Relaxed structures from a DFT study of the reaction Cl* + H* → HCl(g) (recombinative desorption) at neighbouring atoms of two dimers in one row (Si-Cl and Si-H) on otherwise clean Si(001)-2×1, with one As atom in the nearest like top site that isn't bonded to the site

They can include metastable forms and reference structures, such as a clean host or a free molecule. Learned potentials proposed many of the starting structures, and made any amorphous part.

A slab (AsClH33Si111, net moment 1 μB), relaxed in r2SCAN+rVV10 with the first 64 atoms held:
146
Lattice="15.3748 0 0 0 15.3748 0 0 0 22.5" pbc="T T F"
H 1.922 0.789 6
H 5.766 0.789 6
H 9.609 0.789 6
H 13.453 0.789 6
H 1.922 3.055 6
H 5.766 3.055 6
H 9.609 3.055 6
H 13.453 3.055 6
H 1.922 4.633 6
H 5.766 4.633 6
H 9.609 4.633 6
H 13.453 4.633 6
H 1.922 6.899 6
H 5.766 6.899 6
H 9.609 6.899 6
H 13.453 6.899 6
H 1.922 8.476 6
H 5.766 8.476 6
H 9.609 8.476 6
H 13.453 8.476 6
H 1.922 10.742 6
H 5.766 10.742 6
H 9.609 10.742 6
H 13.453 10.742 6
H 1.922 12.32 6
H 5.766 12.32 6
H 9.609 12.32 6
H 13.453 12.32 6
H 1.922 14.586 6
H 5.766 14.586 6
H 9.609 14.586 6
H 13.453 14.586 6
Si 1.922 1.922 6.968
Si 5.766 1.922 6.968
Si 9.609 1.922 6.968
Si 13.453 1.922 6.968
Si 1.922 5.766 6.968
Si 5.766 5.766 6.968
Si 9.609 5.766 6.968
Si 13.453 5.766 6.968
Si 1.922 9.609 6.968
Si 5.766 9.609 6.968
Si 9.609 9.609 6.968
Si 13.453 9.609 6.968
Si 1.922 13.453 6.968
Si 5.766 13.453 6.968
Si 9.609 13.453 6.968
Si 13.453 13.453 6.968
Si 0 1.922 8.327
Si 3.844 1.922 8.327
Si 7.687 1.922 8.327
Si 11.531 1.922 8.327
Si 0 5.766 8.327
Si 3.844 5.766 8.327
Si 7.687 5.766 8.327
Si 11.531 5.766 8.327
Si 0 9.609 8.327
Si 3.844 9.609 8.327
Si 7.687 9.609 8.327
Si 11.531 9.609 8.327
Si 0 13.453 8.327
Si 3.844 13.453 8.327
Si 7.687 13.453 8.327
Si 11.531 13.453 8.327
Si 3.9 0.002 9.679
Si 7.669 0 9.686
Si 11.578 -0.001 9.695
Si 15.349 0.001 9.689
Si 3.861 3.843 9.683
Si 7.634 3.847 9.682
Si 11.559 3.844 9.677
Si 15.318 3.842 9.678
Si 3.902 7.685 9.678
Si 7.666 7.688 9.685
Si 11.578 7.688 9.691
Si 15.354 7.687 9.686
Si 3.864 11.532 9.684
Si 7.638 11.528 9.686
Si 11.554 11.53 9.683
Si 15.318 11.533 9.677
Si 1.947 0.001 10.939
Si 1.894 3.843 10.941
Si 9.598 3.855 10.932
Si 1.95 7.687 10.94
Si 1.895 11.532 10.939
Si 9.621 7.694 10.961
Si 9.596 11.516 10.951
Si 9.621 15.366 10.969
Si 5.788 0.007 11.131
Si 5.741 3.846 11.133
Si 13.436 3.837 11.132
Si 5.785 7.682 11.134
Si 13.473 7.686 11.141
Si 5.745 11.529 11.136
Si 13.436 11.537 11.132
Si 13.47 0.002 11.151
Si 1.923 1.921 12.268
Si 9.633 1.94 12.253
Si 1.928 5.765 12.268
Si 9.617 5.767 12.261
Si 1.926 9.609 12.266
Si 9.611 9.606 12.289
Si 9.627 13.429 12.277
Si 1.921 13.454 12.265
Si 5.759 1.929 12.543
Si 5.764 5.757 12.547
Si 13.47 5.754 12.536
Si 5.755 9.604 12.537
Si 13.472 9.616 12.534
Si 5.751 13.46 12.533
Si 13.448 1.93 12.558
Si 13.452 13.451 12.554
Si 3.737 1.816 13.805
Si 11.402 1.873 13.791
Si 0.106 2.03 13.804
Si 7.813 2.025 13.753
Si 0.113 5.653 13.802
Si 7.82 5.718 13.751
Si 11.434 5.772 13.764
Si 3.741 5.874 13.806
Si 3.738 9.499 13.801
Si 7.785 9.604 13.771
Si 11.45 9.613 13.775
Si 0.113 9.719 13.799
Si 0.107 13.345 13.801
Si 7.781 13.41 13.77
Si 11.419 13.497 13.798
Si 3.734 13.565 13.8
Si 0.993 0 14.535
Si 8.719 0.025 14.546
Si 2.854 3.846 14.541
Si 0.992 7.686 14.532
Si 2.858 11.531 14.533
Si 10.741 3.839 14.886
Si 8.408 7.662 14.949
Si 10.807 7.689 14.939
Si 10.82 11.54 14.934
Si 8.427 11.509 15.009
Si 10.928 0.001 15.156
As 8.314 3.865 15.221
Si 3.217 0.001 15.265
Si 0.631 3.842 15.265
Si 3.214 7.688 15.263
Si 0.635 11.532 15.259
H 7.883 11.528 16.395
Cl 7.638 7.651 16.881

A slab (AsClH33Si111, net moment 1 μB), relaxed in r2SCAN+rVV10 with the first 64 atoms held:
146
Lattice="15.3748 0 0 0 15.3748 0 0 0 22.5" pbc="T T F"
H 1.922 0.789 6
H 5.766 0.789 6
H 9.609 0.789 6
H 13.453 0.789 6
H 1.922 3.055 6
H 5.766 3.055 6
H 9.609 3.055 6
H 13.453 3.055 6
H 1.922 4.633 6
H 5.766 4.633 6
H 9.609 4.633 6
H 13.453 4.633 6
H 1.922 6.899 6
H 5.766 6.899 6
H 9.609 6.899 6
H 13.453 6.899 6
H 1.922 8.476 6
H 5.766 8.476 6
H 9.609 8.476 6
H 13.453 8.476 6
H 1.922 10.742 6
H 5.766 10.742 6
H 9.609 10.742 6
H 13.453 10.742 6
H 1.922 12.32 6
H 5.766 12.32 6
H 9.609 12.32 6
H 13.453 12.32 6
H 1.922 14.586 6
H 5.766 14.586 6
H 9.609 14.586 6
H 13.453 14.586 6
Si 1.922 1.922 6.968
Si 5.766 1.922 6.968
Si 9.609 1.922 6.968
Si 13.453 1.922 6.968
Si 1.922 5.766 6.968
Si 5.766 5.766 6.968
Si 9.609 5.766 6.968
Si 13.453 5.766 6.968
Si 1.922 9.609 6.968
Si 5.766 9.609 6.968
Si 9.609 9.609 6.968
Si 13.453 9.609 6.968
Si 1.922 13.453 6.968
Si 5.766 13.453 6.968
Si 9.609 13.453 6.968
Si 13.453 13.453 6.968
Si 0 1.922 8.327
Si 3.844 1.922 8.327
Si 7.687 1.922 8.327
Si 11.531 1.922 8.327
Si 0 5.766 8.327
Si 3.844 5.766 8.327
Si 7.687 5.766 8.327
Si 11.531 5.766 8.327
Si 0 9.609 8.327
Si 3.844 9.609 8.327
Si 7.687 9.609 8.327
Si 11.531 9.609 8.327
Si 0 13.453 8.327
Si 3.844 13.453 8.327
Si 7.687 13.453 8.327
Si 11.531 13.453 8.327
Si 3.87 0.002 9.688
Si 7.634 -0.001 9.69
Si 11.544 -0.001 9.687
Si 15.319 0.001 9.677
Si 3.898 3.842 9.674
Si 7.662 3.845 9.679
Si 11.586 3.846 9.681
Si 15.356 3.844 9.687
Si 3.87 7.685 9.686
Si 7.645 7.688 9.693
Si 11.554 7.688 9.685
Si 15.321 7.687 9.678
Si 3.899 11.533 9.675
Si 7.664 11.53 9.683
Si 11.579 11.528 9.687
Si 15.354 11.531 9.686
Si 1.897 0 10.938
Si 1.951 3.843 10.942
Si 9.629 3.855 10.934
Si 1.899 7.686 10.939
Si 1.949 11.532 10.94
Si 9.604 7.695 10.966
Si 9.624 11.523 10.953
Si 9.587 15.371 10.963
Si 13.432 0.002 11.126
Si 5.777 3.836 11.126
Si 13.472 3.845 11.139
Si 5.751 7.681 11.144
Si 13.437 7.686 11.132
Si 5.779 11.538 11.129
Si 13.471 11.531 11.139
Si 5.748 0.005 11.152
Si 1.924 1.92 12.268
Si 9.58 1.94 12.251
Si 1.925 5.766 12.268
Si 9.608 5.766 12.267
Si 1.923 9.608 12.264
Si 9.602 9.611 12.293
Si 9.569 13.44 12.277
Si 1.922 13.455 12.266
Si 13.465 1.919 12.538
Si 5.758 5.744 12.54
Si 13.464 5.765 12.544
Si 5.748 9.616 12.529
Si 13.469 9.605 12.541
Si 13.467 13.461 12.536
Si 5.775 1.934 12.559
Si 5.767 13.452 12.551
Si 0.11 1.81 13.805
Si 7.826 1.917 13.784
Si 3.742 2.031 13.803
Si 11.417 1.956 13.758
Si 3.74 5.653 13.805
Si 7.804 5.7 13.75
Si 11.425 5.77 13.776
Si 0.111 5.875 13.803
Si 0.113 9.497 13.801
Si 7.77 9.616 13.765
Si 11.442 9.614 13.784
Si 3.735 9.719 13.799
Si 3.738 13.347 13.798
Si 11.431 13.414 13.768
Si 7.79 13.505 13.807
Si 0.11 13.565 13.804
Si 2.862 0.001 14.54
Si 0.988 3.842 14.537
Si 2.862 7.686 14.536
Si 0.989 11.531 14.532
Si 10.448 15.373 14.541
Si 10.68 3.854 14.914
Si 8.37 7.661 14.938
Si 10.77 7.689 14.922
Si 8.355 11.541 14.997
Si 10.755 11.521 14.953
Si 8.237 0.029 15.175
As 8.258 3.834 15.207
Si 0.634 0 15.268
Si 3.209 3.842 15.262
Si 0.637 7.686 15.264
Si 3.211 11.533 15.256
H 7.846 11.515 16.397
Cl 7.596 7.658 16.869

A slab (AsH32Si111, net moment 1 μB), relaxed in r2SCAN+rVV10 with the first 64 atoms held:
144
Lattice="15.3748 0 0 0 15.3748 0 0 0 22.5" pbc="T T F"
H 1.922 0.789 6
H 5.766 0.789 6
H 9.609 0.789 6
H 13.453 0.789 6
H 1.922 3.055 6
H 5.766 3.055 6
H 9.609 3.055 6
H 13.453 3.055 6
H 1.922 4.633 6
H 5.766 4.633 6
H 9.609 4.633 6
H 13.453 4.633 6
H 1.922 6.899 6
H 5.766 6.899 6
H 9.609 6.899 6
H 13.453 6.899 6
H 1.922 8.476 6
H 5.766 8.476 6
H 9.609 8.476 6
H 13.453 8.476 6
H 1.922 10.742 6
H 5.766 10.742 6
H 9.609 10.742 6
H 13.453 10.742 6
H 1.922 12.32 6
H 5.766 12.32 6
H 9.609 12.32 6
H 13.453 12.32 6
H 1.922 14.586 6
H 5.766 14.586 6
H 9.609 14.586 6
H 13.453 14.586 6
Si 1.922 1.922 6.968
Si 5.766 1.922 6.968
Si 9.609 1.922 6.968
Si 13.453 1.922 6.968
Si 1.922 5.766 6.968
Si 5.766 5.766 6.968
Si 9.609 5.766 6.968
Si 13.453 5.766 6.968
Si 1.922 9.609 6.968
Si 5.766 9.609 6.968
Si 9.609 9.609 6.968
Si 13.453 9.609 6.968
Si 1.922 13.453 6.968
Si 5.766 13.453 6.968
Si 9.609 13.453 6.968
Si 13.453 13.453 6.968
Si 0 1.922 8.327
Si 3.844 1.922 8.327
Si 7.687 1.922 8.327
Si 11.531 1.922 8.327
Si 0 5.766 8.327
Si 3.844 5.766 8.327
Si 7.687 5.766 8.327
Si 11.531 5.766 8.327
Si 0 9.609 8.327
Si 3.844 9.609 8.327
Si 7.687 9.609 8.327
Si 11.531 9.609 8.327
Si 0 13.453 8.327
Si 3.844 13.453 8.327
Si 7.687 13.453 8.327
Si 11.531 13.453 8.327
Si 3.867 0.001 9.689
Si 7.629 0.001 9.685
Si 15.315 -0.001 9.68
Si 3.901 3.842 9.677
Si 7.662 3.843 9.677
Si 11.59 3.844 9.677
Si 15.358 3.844 9.685
Si 3.869 7.686 9.69
Si 7.642 7.685 9.692
Si 11.55 7.688 9.688
Si 15.313 7.688 9.683
Si 3.901 11.533 9.678
Si 7.667 11.534 9.68
Si 11.588 11.531 9.684
Si 15.353 11.532 9.687
Si 11.546 15.372 9.685
Si 1.894 0 10.94
Si 1.952 3.843 10.941
Si 9.631 3.848 10.924
Si 1.895 7.687 10.94
Si 1.949 11.531 10.939
Si 9.629 11.533 10.941
Si 9.596 7.684 10.967
Si 9.582 15.373 10.95
Si 5.782 3.836 11.131
Si 13.476 3.845 11.135
Si 5.753 7.68 11.149
Si 13.427 7.693 11.145
Si 5.787 11.54 11.13
Si 13.475 11.53 11.145
Si 13.428 15.367 11.134
Si 5.746 0.007 11.152
Si 9.581 1.935 12.241
Si 1.925 1.921 12.269
Si 9.613 5.749 12.269
Si 1.925 5.765 12.268
Si 1.919 9.61 12.266
Si 9.636 9.617 12.27
Si 9.606 13.449 12.279
Si 1.92 13.453 12.267
Si 13.469 1.918 12.532
Si 13.465 5.761 12.546
Si 5.745 9.62 12.533
Si 5.778 1.932 12.564
Si 5.763 5.745 12.55
Si 13.445 9.614 12.562
Si 5.763 13.453 12.552
Si 13.449 13.454 12.555
Si 11.42 1.94 13.743
Si 0.11 1.81 13.805
Si 7.834 1.901 13.78
Si 3.742 2.031 13.805
Si 3.738 5.652 13.806
Si 7.813 5.686 13.762
Si 11.426 5.747 13.78
Si 0.112 5.874 13.804
Si 0.105 9.502 13.802
Si 7.777 9.594 13.764
Si 3.731 9.723 13.803
Si 11.412 9.716 13.808
Si 3.734 13.346 13.803
Si 11.423 13.34 13.818
Si 0.105 13.559 13.804
Si 7.784 13.576 13.817
Si 2.854 0.003 14.537
Si 0.988 3.842 14.538
Si 2.859 7.687 14.534
Si 0.989 11.53 14.539
Si 10.487 15.342 14.534
Si 8.719 11.577 14.562
Si 10.769 7.714 14.835
Si 10.683 3.829 14.916
Si 8.466 7.653 14.869
Si 8.274 0.053 15.222
As 8.262 3.813 15.208
Si 3.21 3.841 15.264
Si 0.635 7.689 15.26
Si 3.214 11.535 15.266
Si 10.937 11.53 15.274
Si 0.629 15.372 15.265

A slab (AsH32Si111, net moment 1 μB), relaxed in r2SCAN+rVV10 with the first 64 atoms held:
144
Lattice="15.3748 0 0 0 15.3748 0 0 0 22.5" pbc="T T F"
H 1.922 0.789 6
H 5.766 0.789 6
H 9.609 0.789 6
H 13.453 0.789 6
H 1.922 3.055 6
H 5.766 3.055 6
H 9.609 3.055 6
H 13.453 3.055 6
H 1.922 4.633 6
H 5.766 4.633 6
H 9.609 4.633 6
H 13.453 4.633 6
H 1.922 6.899 6
H 5.766 6.899 6
H 9.609 6.899 6
H 13.453 6.899 6
H 1.922 8.476 6
H 5.766 8.476 6
H 9.609 8.476 6
H 13.453 8.476 6
H 1.922 10.742 6
H 5.766 10.742 6
H 9.609 10.742 6
H 13.453 10.742 6
H 1.922 12.32 6
H 5.766 12.32 6
H 9.609 12.32 6
H 13.453 12.32 6
H 1.922 14.586 6
H 5.766 14.586 6
H 9.609 14.586 6
H 13.453 14.586 6
Si 1.922 1.922 6.968
Si 5.766 1.922 6.968
Si 9.609 1.922 6.968
Si 13.453 1.922 6.968
Si 1.922 5.766 6.968
Si 5.766 5.766 6.968
Si 9.609 5.766 6.968
Si 13.453 5.766 6.968
Si 1.922 9.609 6.968
Si 5.766 9.609 6.968
Si 9.609 9.609 6.968
Si 13.453 9.609 6.968
Si 1.922 13.453 6.968
Si 5.766 13.453 6.968
Si 9.609 13.453 6.968
Si 13.453 13.453 6.968
Si 0 1.922 8.327
Si 3.844 1.922 8.327
Si 7.687 1.922 8.327
Si 11.531 1.922 8.327
Si 0 5.766 8.327
Si 3.844 5.766 8.327
Si 7.687 5.766 8.327
Si 11.531 5.766 8.327
Si 0 9.609 8.327
Si 3.844 9.609 8.327
Si 7.687 9.609 8.327
Si 11.531 9.609 8.327
Si 0 13.453 8.327
Si 3.844 13.453 8.327
Si 7.687 13.453 8.327
Si 11.531 13.453 8.327
Si 3.907 0 9.682
Si 7.67 -0.001 9.685
Si 11.587 0 9.688
Si 15.355 0 9.686
Si 3.859 3.844 9.683
Si 7.631 3.844 9.68
Si 11.562 3.844 9.675
Si 15.313 3.844 9.682
Si 3.907 7.687 9.682
Si 7.67 7.688 9.684
Si 11.587 7.687 9.688
Si 15.355 7.687 9.687
Si 3.861 11.531 9.687
Si 7.623 11.531 9.682
Si 11.545 11.531 9.685
Si 15.31 11.531 9.681
Si 1.952 0 10.94
Si 1.892 3.843 10.942
Si 9.596 3.844 10.923
Si 1.952 7.687 10.94
Si 1.89 11.531 10.94
Si 9.576 11.531 10.942
Si 9.63 7.694 10.952
Si 9.631 15.369 10.952
Si 13.477 0.001 11.146
Si 5.74 3.843 11.132
Si 13.429 3.844 11.143
Si 5.795 7.69 11.141
Si 13.477 7.686 11.146
Si 5.739 11.531 11.144
Si 13.424 11.53 11.139
Si 5.795 15.372 11.141
Si 9.642 1.932 12.246
Si 9.641 5.756 12.246
Si 1.924 1.921 12.268
Si 1.925 5.766 12.267
Si 1.922 9.609 12.267
Si 9.603 9.616 12.276
Si 9.603 13.446 12.275
Si 1.921 13.453 12.267
Si 5.76 1.926 12.543
Si 5.76 5.76 12.543
Si 13.453 9.612 12.55
Si 13.453 13.45 12.549
Si 13.451 1.924 12.554
Si 13.451 5.763 12.555
Si 5.768 9.609 12.555
Si 5.767 13.453 12.556
Si 7.822 1.997 13.74
Si 7.821 5.69 13.74
Si 3.738 1.814 13.806
Si 11.41 1.843 13.787
Si 0.107 2.029 13.802
Si 0.108 5.657 13.803
Si 11.409 5.845 13.787
Si 3.739 5.874 13.806
Si 3.738 9.503 13.803
Si 11.424 9.517 13.802
Si 0.106 9.715 13.803
Si 7.792 9.722 13.815
Si 0.106 13.344 13.803
Si 7.793 13.34 13.815
Si 11.424 13.546 13.801
Si 3.736 13.561 13.802
Si 0.989 -0.001 14.538
Si 2.855 3.844 14.539
Si 0.993 7.686 14.536
Si 8.699 7.703 14.539
Si 2.853 11.532 14.537
Si 10.528 11.532 14.545
Si 8.704 15.359 14.537
Si 10.762 3.844 14.812
Si 10.916 0.005 15.218
As 8.359 3.843 15.208
Si 10.912 7.682 15.217
Si 3.214 -0.001 15.264
Si 0.632 3.843 15.261
Si 3.218 7.69 15.264
Si 0.629 11.53 15.261
Si 8.305 11.531 15.281

A slab (AsH32Si111, net moment 1 μB), relaxed in r2SCAN+rVV10 with the first 64 atoms held:
144
Lattice="15.3748 0 0 0 15.3748 0 0 0 22.5" pbc="T T F"
H 1.922 0.789 6
H 5.766 0.789 6
H 9.609 0.789 6
H 13.453 0.789 6
H 1.922 3.055 6
H 5.766 3.055 6
H 9.609 3.055 6
H 13.453 3.055 6
H 1.922 4.633 6
H 5.766 4.633 6
H 9.609 4.633 6
H 13.453 4.633 6
H 1.922 6.899 6
H 5.766 6.899 6
H 9.609 6.899 6
H 13.453 6.899 6
H 1.922 8.476 6
H 5.766 8.476 6
H 9.609 8.476 6
H 13.453 8.476 6
H 1.922 10.742 6
H 5.766 10.742 6
H 9.609 10.742 6
H 13.453 10.742 6
H 1.922 12.32 6
H 5.766 12.32 6
H 9.609 12.32 6
H 13.453 12.32 6
H 1.922 14.586 6
H 5.766 14.586 6
H 9.609 14.586 6
H 13.453 14.586 6
Si 1.922 1.922 6.968
Si 5.766 1.922 6.968
Si 9.609 1.922 6.968
Si 13.453 1.922 6.968
Si 1.922 5.766 6.968
Si 5.766 5.766 6.968
Si 9.609 5.766 6.968
Si 13.453 5.766 6.968
Si 1.922 9.609 6.968
Si 5.766 9.609 6.968
Si 9.609 9.609 6.968
Si 13.453 9.609 6.968
Si 1.922 13.453 6.968
Si 5.766 13.453 6.968
Si 9.609 13.453 6.968
Si 13.453 13.453 6.968
Si 0 1.922 8.327
Si 3.844 1.922 8.327
Si 7.687 1.922 8.327
Si 11.531 1.922 8.327
Si 0 5.766 8.327
Si 3.844 5.766 8.327
Si 7.687 5.766 8.327
Si 11.531 5.766 8.327
Si 0 9.609 8.327
Si 3.844 9.609 8.327
Si 7.687 9.609 8.327
Si 11.531 9.609 8.327
Si 0 13.453 8.327
Si 3.844 13.453 8.327
Si 7.687 13.453 8.327
Si 11.531 13.453 8.327
Si 3.866 0.001 9.688
Si 7.629 0 9.686
Si 15.313 -0.001 9.681
Si 3.906 3.844 9.68
Si 7.663 3.844 9.679
Si 11.594 3.844 9.675
Si 15.36 3.844 9.686
Si 3.866 7.686 9.688
Si 7.629 7.687 9.686
Si 11.546 7.689 9.685
Si 15.313 7.688 9.681
Si 3.906 11.531 9.681
Si 7.671 11.531 9.685
Si 11.593 11.531 9.683
Si 15.356 11.531 9.688
Si 11.546 15.373 9.685
Si 1.893 0 10.939
Si 1.955 3.844 10.942
Si 9.637 3.844 10.922
Si 1.893 7.687 10.939
Si 1.952 11.531 10.94
Si 9.639 11.531 10.943
Si 9.583 -0.002 10.951
Si 9.583 7.689 10.951
Si 5.744 0.007 11.15
Si 5.787 3.844 11.139
Si 13.477 3.844 11.135
Si 5.744 7.681 11.15
Si 13.425 7.694 11.137
Si 5.792 11.531 11.14
Si 13.477 11.531 11.147
Si 13.425 15.369 11.138
Si 9.583 1.935 12.248
Si 9.583 5.753 12.248
Si 1.924 1.92 12.268
Si 1.924 5.767 12.269
Si 1.919 9.609 12.266
Si 9.606 9.613 12.276
Si 9.605 13.448 12.276
Si 1.919 13.454 12.267
Si 13.465 1.921 12.537
Si 13.464 5.767 12.537
Si 5.761 9.61 12.548
Si 5.761 13.452 12.548
Si 5.777 1.932 12.561
Si 5.777 5.755 12.561
Si 13.446 9.609 12.559
Si 13.446 13.453 12.558
Si 0.109 1.811 13.804
Si 7.829 1.907 13.781
Si 3.741 2.031 13.804
Si 11.418 1.951 13.757
Si 3.742 5.658 13.804
Si 11.418 5.738 13.757
Si 7.829 5.78 13.781
Si 0.109 5.876 13.804
Si 0.105 9.501 13.803
Si 7.784 9.502 13.806
Si 3.734 9.717 13.802
Si 11.417 9.729 13.817
Si 3.734 13.347 13.802
Si 11.417 13.334 13.818
Si 0.104 13.56 13.804
Si 7.783 13.559 13.807
Si 2.853 0.003 14.538
Si 0.987 3.843 14.536
Si 2.854 7.686 14.537
Si 10.489 7.722 14.539
Si 0.99 11.531 14.537
Si 10.49 15.341 14.539
Si 8.671 11.531 14.554
Si 10.644 3.844 14.914
Si 8.276 0.043 15.207
As 8.238 3.843 15.186
Si 8.275 7.643 15.208
Si 3.208 3.844 15.259
Si 0.628 7.689 15.265
Si 3.213 11.532 15.261
Si 10.897 11.531 15.28
Si 0.628 15.373 15.266
